Relaxed surfaces of NiCo3 (I4/mmm)

Miller indices refer to the conventional cell with roughly a = 3.5 Å, c = 7.0 Å. A slab's termination, or an adsorbate's site, needn't be the most stable one. Unless it was free, the lattice is the bulk crystal's, which may come from another functional.

A (112) slab (18 Co and 6 Ni atoms, net moment 37.3 μB), relaxed in r2SCAN:
24
Lattice="4.2602 0 0 0 4.9722 0 0 0 24.1144" pbc="T T F"
Ni 0.02 0 7.011
Co 2.145 1.241 7.081
Co 0.008 2.486 7.063
Co 2.145 3.731 7.081
Co 2.829 0 9.014
Co 0.687 1.247 8.993
Co 0.687 3.725 8.993
Ni 2.816 2.486 9.051
Ni 1.357 0 11.034
Co 1.349 2.486 11.048
Co 3.484 1.242 11.071
Co 3.484 3.73 11.071
Co 2.042 1.244 13.043
Co 2.042 3.728 13.043
Co 4.177 0 13.066
Ni 4.169 2.486 13.081
Ni 2.71 0 15.063
Co 0.579 1.239 15.121
Co 2.697 2.486 15.1
Co 0.579 3.733 15.121
Co 3.381 1.245 17.034
Co 3.381 3.727 17.034
Co 1.258 0 17.052
Ni 1.246 2.486 17.103

A (111) slab (54 Co and 18 Ni atoms, net moment 113 μB), relaxed in r2SCAN:
72
Lattice="4.9722 0 0 0 14.7042 0 0 0 24.5485" pbc="T T F"
Co 1.236 1.987 7.147
Co 3.736 1.987 7.147
Ni 0 14.669 7.613
Co 0 7.328 7.715
Ni 2.486 7.354 7.687
Co 2.486 14.682 7.662
Co 1.243 5.348 8.249
Co 3.73 5.348 8.249
Co 1.239 12.66 8.257
Co 3.733 12.66 8.257
Co 0 3.302 8.718
Ni 2.486 3.295 8.709
Ni 0 10.59 8.749
Co 2.486 10.623 8.79
Co 1.247 1.2 9.325
Co 3.725 1.2 9.325
Co 1.243 8.582 9.321
Co 3.729 8.582 9.321
Co 2.486 6.533 9.942
Co 0 13.858 9.931
Ni 0 6.53 9.977
Ni 2.486 13.86 9.96
Co 1.244 4.473 10.509
Co 3.728 4.473 10.509
Co 1.247 11.791 10.499
Co 3.725 11.791 10.499
Ni 0 2.422 11.082
Co 2.486 2.427 11.079
Co 0 9.761 11.101
Ni 2.486 9.753 11.12
Co 1.241 0.377 11.701
Co 3.731 0.377 11.701
Co 1.245 7.735 11.704
Co 3.727 7.735 11.704
Co 0 5.671 12.274
Ni 2.486 5.671 12.274
Ni 0 13.023 12.274
Co 2.486 13.023 12.274
Co 1.245 3.606 12.845
Co 3.727 3.606 12.845
Co 1.241 10.964 12.847
Co 3.731 10.964 12.847
Co 0 1.58 13.448
Ni 2.486 1.589 13.428
Ni 0 8.919 13.467
Co 2.486 8.915 13.47
Co 1.244 6.868 14.039
Co 3.728 6.868 14.039
Co 1.247 14.255 14.05
Co 3.725 14.255 14.05
Ni 0 4.811 14.571
Co 2.486 4.809 14.607
Co 0 12.187 14.617
Ni 2.486 12.186 14.589
Co 1.243 2.759 15.227
Co 3.729 2.759 15.227
Co 1.247 10.141 15.224
Co 3.725 10.141 15.224
Co 2.486 0.718 15.758
Ni 0 0.752 15.8
Co 0 8.039 15.831
Ni 2.486 8.046 15.839
Co 1.243 5.993 16.299
Co 3.73 5.993 16.299
Co 1.239 13.385 16.292
Co 3.733 13.385 16.292
Co 0 4.013 16.833
Ni 2.486 3.987 16.862
Ni 0 11.377 16.936
Co 2.486 11.364 16.887
Co 1.236 9.354 17.401
Co 3.736 9.354 17.401

A (001) slab (9 Co and 3 Ni atoms, net moment 19.5 μB), relaxed in r2SCAN with the first 4 atoms held:
12
Lattice="3.5159 0 0 0 3.5159 0 0 0 22.6687" pbc="T T F"
Co 1.758 0 10.469
Co 0 1.758 10.469
Ni 0 0 12.199
Co 1.758 1.758 12.199
Co 1.758 0 7.028
Co 0 1.758 7.028
Co 0 0 8.716
Ni 1.758 1.758 8.697
Co 1.758 0 13.947
Co 0 1.758 13.947
Co 0 0 15.649
Ni 1.758 1.758 15.623

A (110) slab (15 Co and 5 Ni atoms, net moment 31.6 μB), relaxed in r2SCAN with the first 8 atoms held:
20
Lattice="4.2602 0 0 -1.3585 4.0378 0 0 0 25.2076" pbc="T T F"
Co 0 0 10.739
Ni 1.451 2.019 10.739
Co 2.13 0 11.982
Co -0.679 2.019 11.982
Ni 0 0 13.225
Co 1.451 2.019 13.225
Co 2.13 0 14.468
Co -0.679 2.019 14.468
Co 2.13 0 7.149
Co -0.679 2.019 7.149
Ni 0 0 8.217
Co 1.451 2.019 8.222
Co 2.13 0 9.501
Co -0.679 2.019 9.501
Co 0 0 15.705
Ni 1.451 2.019 15.683
Co 2.13 0 16.987
Co -0.679 2.019 16.987
Ni 0 0 18.1
Co 1.451 2.019 18.074
